Relaxed point defects in Au2Se3O10 (Cmc21)

Each is one defect in a periodic cell, named by the atoms that it adds and removes. Nearby atoms may have rearranged, and its site needn't be the most stable one. Unless it was free, the lattice is the bulk crystal's, which may come from another functional.

Ru in place of one Se atom (Au12O60RuSe17, atomic moments summing to 1.8 μB), loosely relaxed in r2SCAN+rVV10:
90
Lattice="0 6.2934 -8.2694 8.3689 -3.1467 -8.2694 -8.3689 -3.1467 -8.2694" pbc="T T T"
Se 0.001 -0.805 -23.481
O -0.001 -1.784 -22.192
O 0.011 1.275 -20.435
O -1.56 -0.461 -19.101
O 1.569 -0.462 -19.095
Ru 0.005 0.452 -18.882
O 0.005 -4.505 -18.081
O -4.107 0.239 -18.039
O 4.111 0.238 -18.028
O 0.002 1.707 -17.708
O 0.001 -1.082 -17.059
Au -2.749 0.27 -16.57
Au 2.751 0.27 -16.561
O -2.666 2.241 -16.377
O 2.667 2.241 -16.367
O -2.798 -1.697 -16.31
O 2.796 -1.697 -16.306
O -5.572 1.455 -16.248
O 5.575 1.454 -16.235
Se -0.002 -0.7 -15.449
O -1.337 0.328 -15.13
O 1.336 0.322 -15.124
O -7.04 3.433 -15.029
O 7.047 3.439 -15.029
O -0.008 -1.931 -14.403
O -3.993 -0.277 -13.952
O -4.304 2.977 -13.956
O 4.308 2.969 -13.958
O 4.349 -3.393 -13.888
O 3.991 -0.276 -13.945
Se -5.66 -0.345 -13.453
Se -2.652 2.848 -13.472
Se 2.657 2.841 -13.468
Se -2.684 -3.495 -13.432
Se 2.681 -3.502 -13.423
Se 5.657 -0.348 -13.443
O 0.004 1.444 -12.643
Au -2.652 -0.264 -12.463
Au 2.647 -0.263 -12.458
Au -5.603 2.865 -12.391
Au 5.612 2.864 -12.398
O -2.508 -2.238 -12.272
O 2.479 -2.238 -12.275
O -5.73 0.88 -12.268
O 5.732 0.879 -12.261
O -2.834 1.688 -12.187
O 2.846 1.687 -12.178
O -2.506 4.045 -12.242
O 2.517 4.043 -12.241
O -2.813 -4.603 -12.11
O 2.832 -4.602 -12.095
O -5.497 -1.473 -12.143
O 5.482 -1.473 -12.131
Se -0.002 0.82 -11.143
O -1.328 -0.267 -10.958
O 1.329 -0.258 -10.947
O -0.01 1.804 -9.855
O -4.402 -2.89 -9.783
O 4.399 -2.894 -9.774
O 3.99 0.249 -9.786
O -3.988 0.255 -9.782
Se -2.734 -2.831 -9.315
Se 2.731 -2.835 -9.309
Se -5.664 0.298 -9.336
Se 5.664 0.296 -9.337
Se -2.595 3.473 -9.269
Se 2.6 3.472 -9.281
O -0.002 -1.44 -8.492
O 0.001 4.858 -8.439
Au -5.72 -2.879 -8.269
Au 5.722 -2.88 -8.264
Au -2.661 0.263 -8.282
Au 2.662 0.265 -8.287
O -5.788 -0.902 -8.106
O 5.79 -0.903 -8.107
O -2.505 2.235 -8.081
O 2.514 2.237 -8.091
O -2.855 -1.691 -8.016
O 2.849 -1.69 -8.014
Se 0.002 -0.825 -6.99
O -1.334 0.25 -6.785
O 1.327 0.265 -6.798
O 0.012 -1.817 -5.71
O 4.015 -0.254 -5.626
O -0.009 1.458 -4.326
Au -2.674 -0.274 -4.135
Au 2.669 -0.277 -4.145
Se -0.001 0.813 -2.837
O 1.326 -0.276 -2.657
O -1.331 -0.27 -2.646

Ru in place of one Se atom (Au12O60RuSe17, charge +2), loosely relaxed in r2SCAN+rVV10:
90
Lattice="0 6.2934 -8.2694 8.3689 -3.1467 -8.2694 -8.3689 -3.1467 -8.2694" pbc="T T T"
Se 0.005 -0.793 -23.406
O 0.009 -1.609 -22.001
O 0.004 1.607 -20.219
O -1.494 -0.343 -19.146
O 1.492 -0.347 -19.149
Ru 0 0.557 -18.899
O -0.001 -4.452 -18.086
O -4.115 0.208 -18.035
O 4.114 0.21 -18.034
O 0.001 1.566 -17.552
O 0 -1.084 -17.155
Au -2.77 0.228 -16.555
Au 2.769 0.228 -16.556
O -2.644 2.201 -16.373
O 2.647 2.2 -16.366
O -2.808 -1.735 -16.306
O 2.806 -1.736 -16.312
O -5.567 1.429 -16.236
O 5.569 1.428 -16.232
Se -0.002 -0.774 -15.512
O -1.318 0.26 -15.154
O 1.318 0.255 -15.151
O -7.033 3.447 -15.03
O 7.037 3.441 -15.025
O -0.004 -2.063 -14.537
O -3.982 -0.257 -13.956
O 3.987 -0.25 -13.955
O -4.313 2.958 -13.946
O 4.314 2.959 -13.948
Se -2.673 -3.367 -13.561
Se 2.671 -3.362 -13.564
Se -5.641 -0.28 -13.444
Se 5.645 -0.291 -13.44
Se -2.638 2.896 -13.423
Se 2.64 2.897 -13.422
O 0.004 1.483 -12.625
Au -2.647 -0.229 -12.456
Au 2.651 -0.222 -12.454
Au -5.637 2.911 -12.468
Au 5.636 2.904 -12.467
O -2.549 -4.575 -12.286
O 2.536 -4.569 -12.286
O -2.527 -2.204 -12.307
O 2.523 -2.198 -12.311
O -5.604 0.949 -12.228
O 5.623 0.94 -12.226
O -2.81 1.725 -12.165
O 2.824 1.73 -12.159
O -2.613 4.091 -12.191
O 2.612 4.096 -12.194
O -5.514 -1.41 -12.138
O 5.498 -1.419 -12.134
Se 0 0.847 -11.13
O -1.322 -0.252 -10.961
O 1.332 -0.241 -10.955
O -4.398 -2.929 -9.783
O 4.398 -2.929 -9.777
O -3.957 0.222 -9.779
O 3.959 0.221 -9.774
O -0.006 1.807 -9.826
Se -5.632 0.26 -9.35
Se 2.74 -2.851 -9.29
Se -2.741 -2.849 -9.294
Se 5.634 0.262 -9.344
Se -2.589 3.433 -9.251
Se 2.588 3.431 -9.253
O 0.001 -1.516 -8.433
Au -5.726 -2.911 -8.279
Au 5.728 -2.913 -8.273
Au -2.64 0.23 -8.269
Au 2.639 0.23 -8.267
O 0.002 4.74 -8.296
O -5.774 -0.937 -8.127
O 5.782 -0.937 -8.124
O -2.525 2.203 -8.056
O 2.527 2.204 -8.054
O -2.86 -1.722 -7.993
O 2.857 -1.722 -7.99
Se -0.001 -0.868 -6.943
O -1.335 0.213 -6.757
O 1.33 0.218 -6.758
O 0.001 -1.835 -5.641
O -4.01 -0.281 -5.617
O 4.008 -0.274 -5.623
O -0.009 1.494 -4.338
Au -2.679 -0.229 -4.118
Au 2.679 -0.223 -4.124
Se -0.002 0.868 -2.842
O 1.33 -0.221 -2.65
O -1.33 -0.226 -2.644

Ru in place of one Se atom (Au12O60RuSe17, charge -1, atomic moments summing to 0.9 μB), loosely relaxed in r2SCAN+rVV10:
90
Lattice="0 6.2934 -8.2694 8.3689 -3.1467 -8.2694 -8.3689 -3.1467 -8.2694" pbc="T T T"
Se 0.027 -0.866 -23.519
O 1.18 -0.483 -19.524
Ru 0.132 1.007 -19.546
O -1.377 0.014 -19.107
O 0.316 2.101 -18.232
O 0.017 -4.495 -18.072
O 4.02 0.225 -18.085
O -4.041 0.172 -18.036
O 0.053 -1.469 -16.768
Au -2.657 0.218 -16.578
Au 2.699 0.237 -16.571
O -2.477 2.197 -16.453
O 2.539 2.212 -16.368
O 2.883 -1.721 -16.306
O -5.511 1.428 -16.256
O 5.512 1.395 -16.272
O -2.802 -1.74 -16.246
Se 0.032 -0.837 -15.271
O 1.38 0.213 -15.054
O -1.266 0.285 -15.127
O -7.06 3.428 -15.094
O 7.031 3.302 -15.018
O -0.014 -1.817 -13.982
O -3.941 -0.301 -13.958
O -8.258 1.301 -13.962
O -4.228 2.951 -13.982
O -4.369 -3.328 -13.917
O 4.328 2.914 -13.869
O 4.252 -3.452 -13.808
O 4.054 -0.182 -13.82
Se -5.602 -0.344 -13.45
Se -2.706 -3.48 -13.414
Se 2.572 -3.366 -13.439
Se 2.674 2.795 -13.407
Se -2.602 2.881 -13.444
Se 5.726 -0.272 -13.339
O -0.366 -4.576 -12.782
O 0.061 1.467 -12.572
Au -2.617 -0.249 -12.452
Au -5.668 2.847 -12.525
O -2.487 -2.219 -12.266
Au 2.698 -0.224 -12.336
O -5.581 0.874 -12.257
Au 5.666 2.961 -12.32
O 2.46 4.054 -12.263
O 2.404 -4.604 -12.201
O 2.531 -2.203 -12.183
O 5.909 0.968 -12.17
O -2.783 1.708 -12.17
O -2.599 4.071 -12.194
O -3.025 -4.535 -12.078
O -5.491 -1.471 -12.135
O 5.515 -1.409 -12.048
O 2.887 1.724 -12.048
Se 0.015 0.84 -11.074
O -1.311 -0.246 -10.923
O 1.343 -0.235 -10.851
O -4.348 -2.959 -9.786
O -4.01 0.176 -9.806
O -0.022 1.832 -9.793
O 4.35 -2.922 -9.735
O 4.033 0.176 -9.715
Se -2.676 -2.849 -9.344
Se 2.684 -2.818 -9.252
Se -5.676 0.287 -9.335
Se 5.708 0.253 -9.266
Se -2.68 3.425 -9.32
Se 2.669 3.432 -9.28
O 0.012 4.79 -8.474
O 0.009 -1.45 -8.44
Au -5.687 -2.909 -8.292
Au -2.684 0.22 -8.297
Au 5.698 -2.941 -8.249
Au 2.678 0.235 -8.23
O 5.848 -0.962 -8.062
O -5.806 -0.928 -8.129
O -2.591 2.197 -8.126
O 2.55 2.215 -8.077
O -2.834 -1.741 -8.019
O 2.853 -1.721 -7.918
Se -0.02 -0.803 -6.951
O -1.361 0.266 -6.786
O 1.303 0.287 -6.763
O -0.031 -1.777 -5.657
O -0.02 1.457 -4.312
Au 2.656 -0.266 -4.157
Au -2.727 -0.243 -4.077
Se -0.005 0.812 -2.822
O 1.315 -0.28 -2.654
O -1.338 -0.258 -2.619

Ru in place of one Se atom (Au12O60RuSe17, charge +1, atomic moments summing to 0.9 μB), loosely relaxed in r2SCAN+rVV10:
90
Lattice="0 6.2934 -8.2694 8.3689 -3.1467 -8.2694 -8.3689 -3.1467 -8.2694" pbc="T T T"
Se 0.001 -0.787 -23.414
O 0.004 -1.695 -22.071
O 0 1.372 -20.319
O -1.542 -0.403 -19.109
O 1.541 -0.404 -19.112
Ru 0.001 0.491 -18.84
O -0.001 -4.505 -18.043
O -4.132 0.233 -18.016
O 4.131 0.233 -18.015
O 0.005 1.654 -17.623
O 0 -1.052 -17.129
Au -2.769 0.26 -16.555
Au 2.77 0.26 -16.553
O -2.669 2.232 -16.364
O 2.673 2.233 -16.358
O -2.796 -1.704 -16.296
O 2.791 -1.704 -16.3
O -5.578 1.453 -16.218
O 5.577 1.452 -16.215
Se -0.001 -0.715 -15.492
O -1.322 0.316 -15.146
O 1.321 0.313 -15.144
O 7.039 3.449 -14.997
O -7.038 3.452 -14.999
O -0.004 -2.001 -14.519
O -3.999 -0.281 -13.943
O 3.999 -0.277 -13.94
O -4.313 2.959 -13.925
O 4.313 2.957 -13.923
Se -2.705 -3.477 -13.474
Se 2.703 -3.477 -13.474
Se -5.66 -0.334 -13.43
Se 5.66 -0.334 -13.427
Se 2.644 2.849 -13.43
Se -2.644 2.853 -13.431
O 0.004 1.434 -12.64
Au -2.651 -0.268 -12.455
Au 2.652 -0.266 -12.452
Au -5.613 2.867 -12.406
Au 5.618 2.866 -12.407
O -2.507 -2.244 -12.29
O 2.495 -2.242 -12.295
O -5.675 0.893 -12.228
O 5.682 0.892 -12.224
O -2.824 1.685 -12.163
O 2.831 1.686 -12.157
O -2.533 4.05 -12.203
O 2.53 4.05 -12.206
O -2.771 -4.604 -12.149
O 2.772 -4.602 -12.147
O -5.5 -1.462 -12.122
O 5.496 -1.463 -12.12
Se 0 0.81 -11.139
O -1.324 -0.283 -10.958
O 1.328 -0.278 -10.952
O -4.419 -2.897 -9.768
O 4.418 -2.897 -9.765
O -3.971 0.255 -9.766
O 3.972 0.251 -9.764
O -0.004 1.786 -9.846
Se -2.757 -2.829 -9.294
Se 2.755 -2.83 -9.291
Se -5.645 0.285 -9.329
Se 5.646 0.285 -9.326
Se -2.573 3.467 -9.243
Se 2.573 3.466 -9.245
O 0 -1.475 -8.461
Au -2.649 0.258 -8.262
Au 2.649 0.259 -8.261
O 0.001 4.819 -8.344
Au -5.724 -2.882 -8.246
Au 5.725 -2.883 -8.244
O -5.774 -0.906 -8.095
O 5.778 -0.907 -8.093
O -2.498 2.23 -8.054
O 2.501 2.231 -8.054
O -2.862 -1.695 -7.995
O 2.86 -1.694 -7.993
Se 0 -0.85 -6.961
O -1.329 0.234 -6.762
O 1.326 0.238 -6.764
O 0.002 -1.838 -5.677
O -3.988 -0.258 -5.613
O 3.985 -0.26 -5.614
O -0.004 1.476 -4.294
Au -2.654 -0.267 -4.12
Au 2.651 -0.266 -4.122
Se -0.002 0.824 -2.809
O -1.329 -0.265 -2.619
O 1.327 -0.264 -2.621

Ru in place of one Se atom (Au12O60RuSe17, charge +4), loosely relaxed in r2SCAN+rVV10:
90
Lattice="0 6.2934 -8.2694 8.3689 -3.1467 -8.2694 -8.3689 -3.1467 -8.2694" pbc="T T T"
O 1.184 0.235 -23.359
O 0.038 -1.87 -22.145
Au 2.285 -0.432 -20.68
Au -2.655 -0.012 -20.694
O 0.782 1.071 -20.708
O -1.351 -0.14 -19.19
Se 0.144 0.621 -19.182
O 1.258 -0.681 -18.999
O -0.308 -4.574 -18.085
O 4.031 0.121 -18.113
O 0.211 1.727 -18.019
O -3.978 0.161 -17.855
O -0.106 -1.349 -17.083
Au 2.759 0.154 -16.59
O 2.804 -1.858 -16.389
Au -2.676 0.036 -16.365
O 5.529 1.299 -16.355
O 2.685 2.093 -16.334
O -2.868 -1.912 -16.212
O -5.612 1.301 -16.114
O -2.484 2.018 -16.147
Se 0.104 -0.996 -15.528
Se 8.314 2.179 -15.227
O 1.336 0.097 -15.126
O 6.932 3.192 -15.022
O 0.582 -2.487 -14.789
O -1.264 -0.314 -14.835
Ru 2.517 -2.886 -14.567
O 4.245 -2.818 -14.203
O 4.008 -0.05 -13.895
O -4.722 2.895 -13.909
O -3.921 -0.222 -13.84
O 4.31 3.165 -13.833
O -4.35 -3.279 -13.707
Se 5.717 0.027 -13.517
Se -3.039 3.095 -13.477
Se -2.659 -3.157 -13.393
Se -5.554 -0.275 -13.262
Se 2.675 2.944 -13.281
O 2.012 -1.923 -12.893
O 2.215 -3.282 -12.703
O 0.16 1.623 -12.543
Au -2.59 0 -12.357
O -3.27 4.399 -12.366
O 5.732 -1.19 -12.277
Au 2.746 -0.078 -12.334
O 5.705 1.164 -12.238
O -2.792 1.991 -12.164
O -2.473 -4.35 -12.147
O -2.444 -1.972 -12.146
O 2.485 4.141 -12.074
O -5.415 -1.4 -11.951
O -5.322 0.953 -12.029
O 2.998 1.832 -11.947
Se 0.117 1.026 -11.035
O 1.368 -0.178 -10.883
O -1.32 0.092 -10.813
O 4.342 -2.974 -9.805
O -3.981 -0.033 -9.759
O 3.945 0.087 -9.715
O 0.198 1.979 -9.726
O -4.299 -3.129 -9.565
Se -5.624 0.043 -9.403
Se -2.646 3.316 -9.382
Se 2.693 -2.945 -9.268
Se 5.627 0.134 -9.285
Se 2.691 3.298 -9.157
Se -2.628 -3.067 -9.104
O 0.015 -1.563 -8.39
O -0.039 4.648 -8.43
Au 5.68 -3.035 -8.307
Au -2.612 0.1 -8.276
Au 2.657 0.11 -8.181
O -2.601 2.089 -8.172
Au -5.703 -3.051 -8.129
O 5.725 -1.081 -8.065
O 2.82 -1.852 -7.942
O -2.783 -1.848 -7.86
O -5.732 -1.009 -7.944
O 2.643 2.083 -7.941
Se -0.002 -0.933 -6.891
O -1.291 0.249 -6.814
O 1.376 0.076 -6.646
O -0.158 -1.859 -5.573
Au -2.826 0.022 -4.378
O 0.131 1.561 -4.338
Au 2.669 -0.189 -3.966
O -1.449 -0.287 -2.975
Se -0.098 0.847 -2.902
O 1.247 -0.182 -2.545

Ru in place of one Se atom (Au12O60RuSe17, charge +3, atomic moments summing to 0.9 μB), loosely relaxed in r2SCAN+rVV10:
90
Lattice="0 6.2934 -8.2694 8.3689 -3.1467 -8.2694 -8.3689 -3.1467 -8.2694" pbc="T T T"
Se -0.102 1.003 -19.379
O 1.329 0.056 -19.327
O -1.359 -0.161 -19.18
O 4.016 0.071 -18.06
O -0.155 -4.434 -18.039
O -0.061 1.9 -18.032
O -3.943 0.178 -17.871
O 0.189 -1.505 -16.973
Au 2.744 0.182 -16.524
Au -2.602 0.015 -16.41
O 2.538 2.14 -16.428
O -2.75 -1.941 -16.297
O 5.536 1.277 -16.345
O 2.936 -1.793 -16.075
O -5.597 1.33 -16.136
O -2.522 1.996 -16.144
Se 0.198 -1.053 -15.419
Se 8.269 2.172 -15.288
O 1.311 0.212 -15.108
O 6.915 3.227 -15.103
O -7.191 3.31 -15.029
O -1.247 -0.348 -14.883
O 0.637 -2.304 -14.379
Ru 2.619 -3.077 -14.123
O 4.05 0.063 -14.001
O 8.286 1.197 -13.992
O -4.352 2.929 -13.996
O -4.376 -3.178 -13.756
O -4.022 -0.146 -13.777
O 4.297 3.102 -13.84
Se 5.726 -0.092 -13.521
Se -2.703 2.929 -13.389
Se 2.625 3.045 -13.366
Se -2.705 -3.327 -13.308
Se -5.681 -0.132 -13.277
O 2.215 -4.454 -13.091
O -0.251 -4.593 -12.575
O 2.64 -2.018 -12.635
O -0.042 1.584 -12.58
Au -5.805 3.059 -12.628
Au 2.703 -0.07 -12.516
Au 5.632 3.035 -12.356
O 5.486 -1.3 -12.291
Au -2.668 -0.121 -12.301
O -2.796 4.222 -12.255
O 5.785 1.061 -12.249
O -2.481 -2.099 -12.125
O -5.686 1.159 -12.086
O -2.888 1.84 -12.052
O 2.786 1.861 -12.09
O 2.554 4.247 -12.14
O -2.94 -4.47 -12.013
O -5.559 -1.255 -11.956
O 1.305 -0.294 -11.107
Se 0.062 0.913 -11.106
O -1.336 -0.063 -10.807
O 4.298 -3.068 -9.868
O 3.958 0.175 -9.801
O 0.253 1.824 -9.781
O -4.073 -0.002 -9.636
O -4.329 -3.062 -9.532
Se 2.639 -2.926 -9.366
Se 5.645 0.119 -9.382
Se -2.663 3.275 -9.369
Se 2.727 3.341 -9.188
Se -2.646 -3.076 -9.095
Se -5.672 0.185 -9.117
O -0.025 4.729 -8.528
Au 5.629 -3.066 -8.361
O 0.089 -1.579 -8.444
Au -2.597 0.082 -8.256
Au 2.695 0.151 -8.254
O 5.665 -1.11 -8.173
Au -5.719 -3.01 -8.093
O 2.869 -1.809 -8.063
O -2.55 2.067 -8.149
O 2.646 2.117 -7.987
O -2.708 -1.871 -7.838
O -5.805 -0.992 -7.786
Se 0.064 -0.941 -6.952
O -1.211 0.229 -6.853
O 1.432 0.084 -6.708
O -3.95 -0.124 -5.882
O -0.041 -1.877 -5.633
Au -2.723 -0.108 -4.302
O -0.005 1.607 -4.311
Au 2.637 -0.069 -4.018
O -1.457 -0.132 -2.753
Se -0.085 0.939 -2.836
O 1.254 -0.12 -2.578
